Relaxed structures from a DFT study of Ge on Ru's site at the basal ⟨a⟩ edge dislocation in Ru (P63/mmc)

They can include metastable forms and reference structures, such as a clean host or a free molecule. Learned potentials proposed many of the starting structures, and made any amorphous part.

The defect in the dipole's cell (GeRu743), relaxed in PBEsol with the first 502 atoms held:
744
Lattice="41.8698 0 0 0.0729 25.5336 2.3305 0 0 9.3219" pbc="T T T"
Ru 9.901 5.577 0.554
Ru 4.471 1.298 0.74
Ru 15.733 1.311 0.733
Ru 7.262 1.406 0.698
Ru 10.095 1.443 0.69
Ru 12.938 1.419 0.696
Ru 4.173 5.471 0.749
Ru 16.022 5.474 0.738
Ru 7.103 5.578 0.681
Ru 13.245 5.621 0.669
Ru 35.215 0.752 0.82
Ru 37.989 0.869 0.803
Ru 40.768 1.008 0.784
Ru 1.676 1.15 0.764
Ru 18.534 1.159 0.763
Ru 29.698 4.915 0.788
Ru 32.416 4.92 0.789
Ru 26.981 4.971 0.786
Ru 35.134 4.976 0.785
Ru 24.264 5.072 0.781
Ru 37.849 5.077 0.781
Ru 21.541 5.201 0.775
Ru 40.57 5.202 0.775
Ru 1.43 5.335 0.768
Ru 18.815 5.339 0.767
Ru 8.628 3.496 1.405
Ru 11.547 3.532 1.365
Ru 0.19 3.17 1.537
Ru 20.036 3.173 1.536
Ru 2.963 3.311 1.514
Ru 17.249 3.324 1.504
Ru 5.788 3.47 1.456
Ru 14.428 3.473 1.461
Ru 31.063 7.032 1.546
Ru 25.691 7.139 1.548
Ru 28.376 7.061 1.546
Ru 33.751 7.065 1.547
Ru 36.436 7.144 1.549
Ru 36.339 11.405 1.531
Ru 38.963 11.541 1.546
Ru 38.817 15.85 1.534
Ru 31.051 2.791 1.58
Ru 33.801 2.825 1.576
Ru 25.554 2.906 1.566
Ru 36.548 2.911 1.566
Ru 22.799 3.031 1.552
Ru 39.3 3.033 1.553
Ru 23.013 7.254 1.551
Ru 39.115 7.257 1.551
Ru 20.35 7.39 1.56
Ru 41.782 7.389 1.557
Ru 2.553 7.53 1.575
Ru 17.712 7.539 1.58
Ru 5.15 7.698 1.622
Ru 15.136 7.723 1.636
Ru 41.578 11.687 1.561
Ru 2.316 11.837 1.58
Ru 17.971 11.848 1.583
Ru 4.92 11.984 1.602
Ru 15.368 11.998 1.605
Ru 7.533 12.089 1.621
Ru 10.146 12.115 1.636
Ru 12.755 12.094 1.623
Ru 41.43 16 1.55
Ru 2.19 16.139 1.56
Ru 4.835 16.262 1.568
Ru 7.493 16.35 1.574
Ru 15.468 16.273 1.569
Ru 10.153 16.38 1.577
Ru 12.812 16.356 1.575
Ru 7.663 7.888 1.708
Ru 12.62 7.874 1.74
Ru 10.159 7.818 1.769
Ru 11.422 5.6 2.842
Ru 8.68 5.588 2.918
Ru 8.665 1.425 3.028
Ru 11.523 1.447 3.008
Ru 14.332 1.374 3.049
Ru 5.598 5.536 3.048
Ru 36.601 0.806 3.144
Ru 39.378 0.937 3.123
Ru 0.287 1.079 3.105
Ru 19.927 1.083 3.104
Ru 3.072 1.224 3.084
Ru 17.135 1.235 3.081
Ru 5.876 1.366 3.051
Ru 28.34 4.937 3.118
Ru 31.057 4.91 3.119
Ru 33.775 4.941 3.117
Ru 25.622 5.018 3.114
Ru 36.492 5.023 3.114
Ru 22.904 5.135 3.109
Ru 39.209 5.138 3.109
Ru 0.062 5.268 3.103
Ru 20.179 5.269 3.102
Ru 2.804 5.402 3.094
Ru 17.424 5.408 3.087
Ru 14.637 5.551 3.055
Ru 33.728 9.185 3.083
Ru 36.386 9.271 3.089
Ru 39.031 9.393 3.096
Ru 20.483 9.535 3.108
Ru 41.662 9.532 3.106
Ru 2.405 9.682 3.123
Ru 17.877 9.694 3.126
Ru 38.906 13.695 3.076
Ru 41.514 13.845 3.095
Ru 2.259 13.991 3.11
Ru 4.883 14.128 3.126
Ru 15.413 14.139 3.127
Ru 7.516 14.218 3.138
Ru 12.781 14.225 3.141
Ru 10.149 14.255 3.145
Ru 38.666 18.003 3.083
Ru 41.309 18.143 3.099
Ru 2.106 18.274 3.105
Ru 4.784 18.389 3.108
Ru 15.529 18.399 3.109
Ru 7.47 18.469 3.11
Ru 10.157 18.503 3.111
Ru 12.845 18.476 3.11
Ru 38.25 22.219 3.148
Ru 41.029 22.362 3.119
Ru 1.918 22.499 3.104
Ru 4.67 22.621 3.091
Ru 15.664 22.633 3.09
Ru 7.418 22.709 3.08
Ru 10.166 22.745 3.076
Ru 12.916 22.717 3.08
Ru 33.83 0.711 3.159
Ru 4.992 9.849 3.151
Ru 15.295 9.866 3.158
Ru 7.577 9.971 3.202
Ru 10.145 9.992 3.228
Ru 12.716 9.982 3.209
Ru 10.095 3.496 3.707
Ru 12.965 3.523 3.729
Ru 4.374 3.387 3.818
Ru 15.847 3.402 3.819
Ru 7.219 3.535 3.766
Ru 6.004 24.78 3.836
Ru 14.339 24.794 3.835
Ru 8.776 24.852 3.818
Ru 11.563 24.857 3.816
Ru 29.679 2.797 3.911
Ru 32.426 2.8 3.909
Ru 35.174 2.863 3.902
Ru 24.178 2.965 3.89
Ru 37.924 2.969 3.89
Ru 21.42 3.101 3.875
Ru 40.679 3.101 3.876
Ru 1.574 3.241 3.858
Ru 18.645 3.248 3.851
Ru 29.719 7.038 3.877
Ru 32.407 7.041 3.877
Ru 27.032 7.095 3.877
Ru 35.094 7.098 3.878
Ru 24.351 7.192 3.88
Ru 37.776 7.198 3.88
Ru 21.679 7.32 3.885
Ru 40.451 7.322 3.884
Ru 1.236 7.458 3.894
Ru 19.028 7.463 3.896
Ru 3.858 7.61 3.922
Ru 16.419 7.627 3.931
Ru 37.652 11.47 3.869
Ru 40.271 11.614 3.884
Ru 1.012 11.762 3.901
Ru 3.618 11.914 3.922
Ru 16.671 11.926 3.925
Ru 6.225 12.043 3.942
Ru 14.065 12.057 3.946
Ru 40.121 15.926 3.873
Ru 0.873 16.07 3.886
Ru 3.511 16.205 3.895
Ru 16.792 16.215 3.895
Ru 6.163 16.311 3.901
Ru 14.141 16.321 3.902
Ru 8.823 16.374 3.906
Ru 11.482 16.376 3.906
Ru 39.795 20.197 3.889
Ru 0.649 20.329 3.881
Ru 3.369 20.455 3.876
Ru 16.955 20.466 3.876
Ru 6.086 20.557 3.871
Ru 8.803 20.618 3.868
Ru 11.521 20.618 3.868
Ru 14.239 20.567 3.871
Ru 36.747 24.236 3.919
Ru 39.541 24.381 3.892
Ru 0.451 24.524 3.873
Ru 3.228 24.663 3.855
Ru 17.116 24.674 3.852
Ru 6.408 7.809 3.983
Ru 13.884 7.835 4.021
Ru 8.841 12.116 3.961
Ru 11.449 12.112 3.962
Ru 8.9 7.882 4.086
Ru 11.399 7.853 4.086
Ru 10.269 5.571 5.209
Ru 13.051 5.58 5.301
Ru 40.768 1.008 5.445
Ru 1.677 1.151 5.426
Ru 18.533 1.158 5.423
Ru 4.471 1.296 5.399
Ru 15.732 1.314 5.398
Ru 7.263 1.408 5.362
Ru 10.099 1.441 5.35
Ru 12.938 1.415 5.354
Ru 29.699 4.918 5.45
Ru 32.417 4.917 5.449
Ru 26.981 4.971 5.446
Ru 35.133 4.976 5.447
Ru 24.264 5.072 5.442
Ru 37.85 5.078 5.442
Ru 21.542 5.2 5.436
Ru 40.57 5.203 5.437
Ru 1.424 5.335 5.429
Ru 18.805 5.34 5.428
Ru 4.2 5.466 5.408
Ru 16.055 5.485 5.403
Ru 6.974 5.611 5.356
Ru 35.058 9.222 5.416
Ru 37.711 9.328 5.423
Ru 40.349 9.462 5.431
Ru 1.101 9.605 5.444
Ru 19.177 9.613 5.447
Ru 37.604 13.618 5.395
Ru 40.21 13.77 5.416
Ru 0.951 13.918 5.433
Ru 3.57 14.062 5.449
Ru 39.986 18.074 5.423
Ru 0.77 18.21 5.434
Ru 3.444 18.335 5.437
Ru 6.126 18.435 5.439
Ru 14.188 18.442 5.44
Ru 8.813 18.493 5.441
Ru 11.502 18.498 5.441
Ru 0.54 22.431 5.442
Ru 3.295 22.563 5.428
Ru 17.041 22.574 5.428
Ru 6.044 22.671 5.416
Ru 8.793 22.734 5.408
Ru 11.54 22.739 5.406
Ru 14.29 22.681 5.415
Ru 35.215 0.753 5.481
Ru 37.99 0.869 5.463
Ru 3.703 9.761 5.466
Ru 16.585 9.782 5.469
Ru 6.28 9.925 5.505
Ru 14.003 9.938 5.516
Ru 16.725 14.076 5.45
Ru 6.198 14.183 5.463
Ru 8.833 14.246 5.474
Ru 14.098 14.19 5.466
Ru 11.465 14.251 5.474
Ru 39.644 22.291 5.46
Ru 8.864 9.995 5.552
Ru 11.425 9.997 5.553
Ru 8.654 3.524 6.037
Ru 5.778 3.46 6.131
Ru 11.563 3.492 6.06
Ru 14.411 3.491 6.104
Ru 10.173 24.868 6.145
Ru 31.052 2.791 6.241
Ru 33.8 2.825 6.238
Ru 25.555 2.905 6.227
Ru 36.549 2.911 6.227
Ru 22.8 3.03 6.213
Ru 39.301 3.033 6.214
Ru 0.189 3.17 6.199
Ru 20.034 3.174 6.195
Ru 2.968 3.313 6.171
Ru 17.253 3.323 6.17
Ru 31.063 7.032 6.207
Ru 25.691 7.139 6.209
Ru 28.375 7.061 6.207
Ru 33.75 7.065 6.208
Ru 36.436 7.144 6.209
Ru 23.013 7.254 6.212
Ru 39.115 7.258 6.212
Ru 20.35 7.39 6.219
Ru 41.782 7.389 6.219
Ru 2.556 7.528 6.234
Ru 17.717 7.541 6.242
Ru 36.338 11.404 6.192
Ru 38.963 11.541 6.207
Ru 41.578 11.687 6.222
Ru 2.316 11.837 6.241
Ru 17.971 11.849 6.244
Ru 38.818 15.85 6.194
Ru 41.43 15.999 6.211
Ru 2.19 16.139 6.221
Ru 4.835 16.262 6.229
Ru 7.493 16.349 6.235
Ru 15.468 16.273 6.23
Ru 10.152 16.38 6.238
Ru 12.812 16.356 6.235
Ru 38.414 20.13 6.224
Ru 41.158 20.264 6.215
Ru 2.01 20.394 6.209
Ru 4.727 20.509 6.204
Ru 15.597 20.52 6.204
Ru 7.445 20.594 6.2
Ru 10.162 20.626 6.198
Ru 12.879 20.6 6.2
Ru 38.146 24.308 6.234
Ru 40.931 24.453 6.213
Ru 1.84 24.595 6.194
Ru 18.507 24.604 6.193
Ru 4.617 24.726 6.174
Ru 15.727 24.736 6.174
Ru 7.388 24.823 6.159
Ru 12.949 24.831 6.153
Ru 5.148 7.696 6.282
Ru 15.139 7.734 6.302
Ru 4.92 11.984 6.263
Ru 15.369 11.998 6.266
Ru 7.533 12.088 6.28
Ru 10.145 12.115 6.297
Ru 12.755 12.094 6.286
Ru 10.139 7.82 6.431
Ru 7.669 7.877 6.381
Ru 12.633 7.89 6.387
Ru 8.727 5.606 7.514
Ru 11.46 5.591 7.553
Ru 3.073 1.223 7.745
Ru 17.135 1.237 7.741
Ru 5.872 1.363 7.715
Ru 8.673 1.441 7.674
Ru 11.529 1.432 7.689
Ru 14.325 1.382 7.705
Ru 5.578 5.539 7.727
Ru 14.614 5.551 7.693
Ru 33.728 9.184 7.744
Ru 38.906 13.695 7.737
Ru 38.669 18.001 7.742
Ru 7.418 22.709 7.742
Ru 10.167 22.744 7.737
Ru 12.915 22.716 7.74
Ru 33.826 0.711 7.824
Ru 36.601 0.808 7.803
Ru 39.378 0.937 7.785
Ru 0.286 1.079 7.766
Ru 19.926 1.083 7.765
Ru 28.34 4.937 7.779
Ru 31.057 4.91 7.78
Ru 33.775 4.941 7.779
Ru 25.622 5.018 7.775
Ru 36.492 5.023 7.775
Ru 22.904 5.135 7.77
Ru 39.209 5.138 7.77
Ru 0.06 5.268 7.764
Ru 20.178 5.269 7.763
Ru 2.807 5.401 7.752
Ru 17.427 5.41 7.752
Ru 36.386 9.271 7.75
Ru 39.031 9.393 7.757
Ru 20.483 9.535 7.768
Ru 41.662 9.532 7.768
Ru 2.405 9.682 7.783
Ru 17.878 9.694 7.788
Ru 4.992 9.846 7.812
Ru 15.296 9.871 7.82
Ru 41.515 13.844 7.756
Ru 2.259 13.991 7.771
Ru 4.883 14.127 7.786
Ru 15.413 14.14 7.789
Ru 7.516 14.219 7.8
Ru 12.781 14.225 7.801
Ru 10.149 14.255 7.806
Ru 41.309 18.143 7.761
Ru 2.105 18.275 7.767
Ru 4.785 18.389 7.769
Ru 15.53 18.399 7.77
Ru 7.469 18.47 7.771
Ru 10.158 18.503 7.772
Ru 12.845 18.476 7.771
Ru 38.255 22.221 7.804
Ru 41.028 22.362 7.781
Ru 1.919 22.499 7.765
Ru 4.671 22.622 7.751
Ru 15.664 22.633 7.752
Ru 7.572 9.978 7.861
Ru 10.147 9.992 7.889
Ru 12.711 9.979 7.872
Ru 7.233 3.523 8.403
Ru 10.09 3.501 8.373
Ru 12.978 3.547 8.415
Ru 21.419 3.101 8.536
Ru 40.678 3.101 8.538
Ru 1.576 3.241 8.517
Ru 18.647 3.249 8.515
Ru 4.365 3.387 8.488
Ru 15.836 3.402 8.469
Ru 29.719 7.039 8.538
Ru 32.407 7.04 8.538
Ru 27.032 7.094 8.539
Ru 35.094 7.1 8.539
Ru 24.351 7.193 8.541
Ru 37.776 7.197 8.541
Ru 21.679 7.32 8.545
Ru 40.451 7.322 8.545
Ru 37.652 11.469 8.53
Ru 40.271 11.614 8.545
Ru 40.12 15.926 8.534
Ru 0.873 16.071 8.547
Ru 39.789 20.197 8.549
Ru 0.649 20.33 8.542
Ru 3.37 20.455 8.537
Ru 16.956 20.466 8.537
Ru 6.086 20.557 8.532
Ru 8.803 20.615 8.529
Ru 11.521 20.622 8.529
Ru 14.238 20.566 8.532
Ru 0.45 24.524 8.534
Ru 3.229 24.663 8.515
Ru 17.116 24.675 8.513
Ru 6.003 24.781 8.498
Ru 8.778 24.85 8.479
Ru 14.338 24.793 8.495
Ru 11.565 24.858 8.479
Ru 29.678 2.797 8.571
Ru 32.425 2.8 8.572
Ru 35.175 2.863 8.563
Ru 24.178 2.964 8.551
Ru 37.923 2.969 8.551
Ru 1.237 7.458 8.554
Ru 19.03 7.463 8.559
Ru 3.858 7.607 8.583
Ru 16.42 7.631 8.595
Ru 1.012 11.762 8.562
Ru 3.618 11.912 8.583
Ru 16.671 11.928 8.587
Ru 6.224 12.047 8.604
Ru 8.841 12.112 8.62
Ru 11.449 12.118 8.625
Ru 14.064 12.053 8.607
Ru 3.511 16.204 8.556
Ru 16.792 16.216 8.557
Ru 6.163 16.312 8.562
Ru 14.141 16.32 8.564
Ru 8.823 16.373 8.567
Ru 11.483 16.377 8.567
Ru 36.747 24.234 8.578
Ru 39.541 24.382 8.554
Ru 6.411 7.811 8.66
Ru 13.888 7.837 8.66
Ru 8.905 7.877 8.739
Ru 11.405 7.865 8.753
Ru 35.058 9.221 10.077
Ru 37.71 9.328 10.084
Ru 40.349 9.461 10.092
Ru 1.102 9.605 10.105
Ru 19.177 9.613 10.107
Ru 3.701 9.763 10.126
Ru 16.581 9.779 10.133
Ru 37.604 13.62 10.057
Ru 40.21 13.77 10.077
Ru 0.951 13.918 10.094
Ru 3.57 14.063 10.11
Ru 16.725 14.075 10.112
Ru 6.198 14.181 10.124
Ru 8.833 14.248 10.134
Ru 11.465 14.249 10.136
Ru 14.098 14.192 10.126
Ru 39.985 18.074 10.086
Ru 0.77 18.21 10.094
Ru 3.444 18.335 10.098
Ru 6.126 18.434 10.101
Ru 14.188 18.444 10.101
Ru 8.813 18.495 10.102
Ru 11.502 18.497 10.102
Ru 39.642 22.291 10.123
Ru 0.54 22.431 10.102
Ru 3.295 22.563 10.089
Ru 17.041 22.575 10.089
Ru 6.044 22.671 10.077
Ru 8.793 22.735 10.068
Ru 11.541 22.739 10.069
Ru 14.289 22.68 10.076
Ru 6.283 9.923 10.167
Ru 14.004 9.938 10.177
Ru 8.863 10.001 10.21
Ru 11.424 9.991 10.218
Ru 4.617 24.724 10.837
Ru 15.725 24.739 10.833
Ru 7.392 24.823 10.816
Ru 12.953 24.833 10.817
Ru 10.167 24.869 10.807
Ru 38.411 20.131 10.888
Ru 41.159 20.264 10.876
Ru 2.01 20.394 10.87
Ru 4.728 20.509 10.865
Ru 15.597 20.52 10.865
Ru 7.445 20.593 10.861
Ru 10.162 20.626 10.859
Ru 12.88 20.6 10.861
Ru 38.145 24.309 10.896
Ru 40.932 24.453 10.874
Ru 1.84 24.595 10.855
Ru 18.506 24.604 10.854
Ru 26.881 0.745 0.823
Ru 29.654 0.678 0.839
Ru 32.441 0.687 0.838
Ru 24.103 0.863 0.805
Ru 21.321 1.008 0.785
Ru 28.498 15.523 1.44
Ru 28.439 11.303 1.514
Ru 31.072 11.28 1.509
Ru 33.705 11.316 1.516
Ru 25.806 11.392 1.528
Ru 23.184 11.53 1.546
Ru 25.924 15.63 1.509
Ru 33.64 15.56 1.453
Ru 36.224 15.688 1.502
Ru 23.347 15.841 1.531
Ru 28.304 2.82 1.578
Ru 20.575 11.69 1.563
Ru 20.739 16.006 1.552
Ru 18.113 16.15 1.561
Ru 28.551 17.668 2.922
Ru 31.058 17.717 2.858
Ru 33.541 17.658 2.937
Ru 28.463 13.434 3.03
Ru 31.072 13.423 3.014
Ru 33.685 13.449 3.034
Ru 36.066 17.837 3.031
Ru 25.492 0.8 3.144
Ru 22.713 0.935 3.126
Ru 28.408 9.178 3.082
Ru 31.069 9.154 3.079
Ru 25.753 9.258 3.088
Ru 23.108 9.386 3.096
Ru 25.849 13.518 3.058
Ru 36.3 13.55 3.053
Ru 23.247 13.686 3.073
Ru 20.645 13.847 3.095
Ru 18.034 14.001 3.112
Ru 26.038 17.785 3.09
Ru 23.496 17.993 3.08
Ru 20.869 18.148 3.105
Ru 18.21 18.285 3.107
Ru 21.19 22.363 3.126
Ru 18.42 22.508 3.106
Ru 28.272 0.706 3.165
Ru 31.047 0.67 3.173
Ru 26.818 22.041 3.218
Ru 35.441 22.075 3.187
Ru 23.97 22.214 3.15
Ru 32.57 22.012 3.276
Ru 29.67 22.05 3.264
Ru 29.757 11.283 3.841
Ru 32.387 11.29 3.841
Ru 27.122 11.351 3.85
Ru 29.789 15.546 3.75
Ru 32.349 15.543 3.758
Ru 27.214 15.592 3.798
Ru 34.936 15.61 3.809
Ru 37.516 15.772 3.85
Ru 26.929 2.857 3.903
Ru 35.022 11.352 3.853
Ru 24.492 11.456 3.87
Ru 21.879 11.611 3.885
Ru 19.272 11.769 3.904
Ru 24.628 15.748 3.855
Ru 22.042 15.923 3.876
Ru 19.426 16.078 3.889
Ru 25.169 20.059 3.921
Ru 37.018 20.065 3.909
Ru 22.42 20.198 3.895
Ru 19.68 20.339 3.884
Ru 25.491 24.223 3.923
Ru 22.688 24.378 3.898
Ru 19.901 24.529 3.873
Ru 34.237 19.927 3.962
Ru 28.198 19.967 4.038
Ru 28.283 24.12 3.967
Ru 31.126 24.099 3.968
Ru 33.956 24.127 3.955
Ru 30.981 19.966 4.103
Ru 29.795 17.685 5.214
Ru 32.309 17.655 5.221
Ru 29.771 13.426 5.347
Ru 27.328 17.694 5.292
Ru 34.805 17.727 5.325
Ru 21.32 1.008 5.446
Ru 27.08 9.214 5.414
Ru 29.738 9.161 5.41
Ru 32.398 9.162 5.411
Ru 24.429 9.322 5.422
Ru 21.794 9.459 5.432
Ru 32.378 13.421 5.352
Ru 27.153 13.479 5.37
Ru 34.995 13.492 5.374
Ru 24.547 13.608 5.396
Ru 21.948 13.768 5.417
Ru 19.34 13.925 5.435
Ru 24.813 17.906 5.381
Ru 37.36 17.922 5.395
Ru 22.194 18.075 5.429
Ru 19.544 18.219 5.436
Ru 16.87 18.346 5.439
Ru 19.801 22.438 5.444
Ru 26.881 0.744 5.484
Ru 29.656 0.68 5.502
Ru 32.443 0.684 5.5
Ru 24.105 0.864 5.467
Ru 25.379 22.135 5.505
Ru 36.845 22.145 5.499
Ru 22.579 22.288 5.472
Ru 28.262 22.019 5.595
Ru 31.138 22.045 5.605
Ru 34.006 22.003 5.551
Ru 28.503 15.548 6.1
Ru 31.072 15.545 6.083
Ru 33.64 15.564 6.108
Ru 28.303 2.821 6.238
Ru 28.441 11.31 6.172
Ru 31.072 11.282 6.17
Ru 33.705 11.317 6.177
Ru 25.807 11.394 6.189
Ru 23.185 11.535 6.207
Ru 20.575 11.691 6.225
Ru 25.924 15.661 6.162
Ru 36.227 15.685 6.164
Ru 23.344 15.842 6.201
Ru 20.738 16.004 6.213
Ru 18.112 16.15 6.223
Ru 23.805 20.126 6.239
Ru 21.044 20.269 6.22
Ru 18.318 20.404 6.211
Ru 24.087 24.301 6.241
Ru 21.293 24.454 6.215
Ru 26.59 19.988 6.265
Ru 35.623 19.996 6.268
Ru 29.704 24.091 6.311
Ru 32.557 24.112 6.29
Ru 26.889 24.166 6.271
Ru 35.345 24.168 6.267
Ru 32.562 19.949 6.395
Ru 29.844 19.936 6.473
Ru 28.626 17.682 7.502
Ru 31.068 17.72 7.548
Ru 33.558 17.647 7.603
Ru 28.41 9.177 7.742
Ru 31.067 9.157 7.74
Ru 25.752 9.262 7.749
Ru 28.468 13.429 7.689
Ru 31.071 13.425 7.679
Ru 33.687 13.446 7.693
Ru 25.853 13.537 7.712
Ru 36.3 13.55 7.715
Ru 23.252 13.689 7.738
Ru 26.092 17.816 7.676
Ru 36.069 17.833 7.697
Ru 28.267 0.702 7.824
Ru 31.052 0.669 7.833
Ru 25.495 0.799 7.809
Ru 22.714 0.934 7.786
Ru 23.11 9.388 7.758
Ru 20.647 13.849 7.757
Ru 18.035 14.002 7.773
Ru 23.516 17.997 7.758
Ru 20.876 18.148 7.762
Ru 18.21 18.284 7.769
Ru 23.981 22.208 7.822
Ru 21.186 22.364 7.785
Ru 18.421 22.507 7.767
Ru 32.593 22.04 7.911
Ru 26.799 22.069 7.856
Ru 35.432 22.064 7.861
Ru 29.673 21.998 7.955
Ru 32.355 15.533 8.424
Ru 29.788 15.553 8.411
Ru 27.123 11.343 8.51
Ru 29.756 11.295 8.499
Ru 32.388 11.289 8.503
Ru 35.022 11.354 8.514
Ru 24.496 11.469 8.528
Ru 21.879 11.612 8.546
Ru 27.223 15.578 8.462
Ru 34.934 15.612 8.471
Ru 24.647 15.758 8.513
Ru 37.519 15.77 8.512
Ru 22.049 15.925 8.535
Ru 19.43 16.078 8.55
Ru 19.683 20.337 8.546
Ru 19.901 24.529 8.535
Ru 26.93 2.859 8.564
Ru 19.273 11.769 8.564
Ru 28.007 19.924 8.629
Ru 34.114 19.958 8.634
Ru 25.215 20.06 8.588
Ru 37.046 20.061 8.568
Ru 22.411 20.2 8.555
Ru 28.286 24.122 8.623
Ru 31.125 24.091 8.629
Ru 33.958 24.13 8.619
Ru 25.489 24.222 8.59
Ru 22.689 24.377 8.556
Ru 31.31 19.964 8.757
Ru 29.785 17.695 9.862
Ru 32.288 17.654 9.887
Ge 27.313 17.757 9.948
Ru 29.771 13.41 10.011
Ru 32.377 13.424 10.016
Ru 27.155 13.484 10.031
Ru 34.996 13.488 10.034
Ru 34.798 17.729 9.98
Ru 27.079 9.228 10.074
Ru 29.739 9.158 10.07
Ru 32.398 9.163 10.072
Ru 24.428 9.319 10.081
Ru 21.793 9.459 10.093
Ru 24.545 13.6 10.055
Ru 21.947 13.767 10.077
Ru 19.341 13.927 10.096
Ru 24.825 17.908 10.058
Ru 37.36 17.924 10.054
Ru 22.21 18.076 10.082
Ru 19.546 18.218 10.097
Ru 16.87 18.346 10.1
Ru 22.575 22.289 10.128
Ru 19.804 22.437 10.107
Ru 28.25 21.989 10.227
Ru 33.991 22.014 10.234
Ru 25.398 22.133 10.179
Ru 36.853 22.145 10.153
Ru 31.142 22.034 10.269
Ru 31.056 15.553 10.737
Ru 35.634 19.996 10.912
Ru 23.802 20.129 10.893
Ru 21.048 20.266 10.881
Ru 18.318 20.404 10.871
Ru 26.9 24.156 10.937
Ru 35.348 24.172 10.926
Ru 24.087 24.299 10.899
Ru 21.295 24.455 10.876
Ru 26.651 19.977 10.973
Ru 29.695 24.102 10.951
Ru 32.55 24.097 10.965
Ru 32.539 19.929 11.109
Ru 29.776 19.951 11.097
